Relaxed structures: I4/mmm In(101) on I4/mmm NbPd3(112)

6 cells of In(101) on 2 of NbPd3(112), with [1-3-1] along [1-10]; the film is strained by −2.5% and −4.0% in the plane and +5.2% along its normal. The learned potential PET-MAD placed the film on the substrate, for up to three pairs of terminations. DFT then relaxed up to 6 Å on each side of the interface, with the rest of the substrate held and the rest of the film rigid, and the same atoms of each slab alone.

The interface (In30Nb12Pd36), relaxed in r2SCAN+rVV10:
78
Lattice="0 5.5102 0 -9.7102 0 0 0 0 38.4" pbc="T T F"
Pd -7.815 0.001 6.631
Pd -2.959 0.001 6.631
Pd -5.422 1.378 6.694
Pd -0.567 1.378 6.694
Pd -5.422 4.139 6.699
Pd -0.567 4.139 6.699
Nb -7.787 2.757 6.862
Nb -2.932 2.757 6.862
Pd -6.232 2.754 8.947
Pd -1.377 2.754 8.947
Nb -6.27 5.51 8.861
Nb -1.415 5.51 8.861
Pd -8.681 1.377 8.963
Pd -3.825 1.377 8.963
Pd -8.679 4.133 8.964
Pd -3.824 4.133 8.964
Pd -9.545 0 11.212
Pd -4.69 0 11.212
Pd -7.118 1.378 11.212
Pd -2.263 1.378 11.212
Nb -9.545 2.755 11.212
Nb -4.69 2.755 11.212
Pd -7.118 4.133 11.212
Pd -2.263 4.133 11.212
Nb -3.141 0.002 13.44
Nb -7.996 5.505 13.439
Pd -5.562 1.38 13.466
Pd -0.7 1.379 13.479
Pd -7.979 2.754 13.469
Pd -3.124 2.753 13.469
Pd -5.555 4.129 13.479
Pd -0.708 4.127 13.466
Pd -6.444 0.007 15.709
Pd -8.829 1.383 15.745
Pd -4.01 1.374 15.72
Pd -8.866 4.132 15.717
Pd -3.976 4.122 15.749
Pd -1.59 5.499 15.709
Nb -1.537 2.748 15.77
Nb -6.392 2.755 15.769
Nb -0.02 0.024 17.882
Pd -2.46 1.363 17.933
Pd -7.314 4.14 17.927
Nb -4.873 5.478 17.887
Pd -7.23 1.346 18.047
Pd -2.372 4.154 18.042
Pd -0.007 2.71 18.098
Pd -4.866 2.775 18.105
In -8.557 1.29 20.41
In -5.308 1.367 20.435
In -0.453 4.098 20.416
In -3.702 4.166 20.399
In -1.95 1.395 20.474
In -6.801 4.062 20.461
In -8.381 1.239 23.384
In -1.932 1.211 23.436
In -5.159 1.258 23.415
In -6.787 4.023 23.423
In -3.53 3.991 23.368
In -0.304 3.972 23.392
In -8.27 1.138 26.475
In -5.033 1.138 26.475
In -1.797 1.138 26.475
In -6.652 3.893 26.475
In -3.415 3.893 26.475
In -0.178 3.893 26.475
In -6.629 0.226 29.277
In -3.393 0.226 29.277
In -0.156 0.226 29.277
In -8.248 2.981 29.277
In -5.011 2.981 29.277
In -1.774 2.981 29.277
In -6.608 2.081 32.07
In -3.371 2.081 32.07
In -0.135 2.081 32.07
In -8.226 4.836 32.07
In -4.99 4.836 32.07
In -1.753 4.836 32.07

The strained slab of I4/mmm In(101) alone (In30), relaxed in r2SCAN+rVV10:
30
Lattice="0 5.5102 0 -9.7102 0 0 0 0 25.6" pbc="T T F"
In -6.65 2.34 7.051
In -3.413 2.341 7.054
In -0.176 2.34 7.059
In -8.268 5.095 7.053
In -5.031 5.096 7.053
In -1.794 5.096 7.056
In -8.271 1.348 9.939
In -5.036 1.348 9.938
In -1.799 1.347 9.94
In -6.65 4.103 9.934
In -3.414 4.102 9.938
In -0.177 4.103 9.941
In -6.639 0.504 12.801
In -3.402 0.504 12.801
In -0.165 0.504 12.801
In -8.257 3.259 12.801
In -5.02 3.259 12.801
In -1.784 3.259 12.801
In -6.616 2.346 15.603
In -3.379 2.346 15.603
In -0.143 2.346 15.603
In -8.235 5.102 15.603
In -4.998 5.102 15.603
In -1.761 5.102 15.603
In -8.213 1.447 18.396
In -4.977 1.447 18.396
In -1.74 1.447 18.396
In -6.595 4.202 18.396
In -3.358 4.202 18.396
In -0.122 4.202 18.396
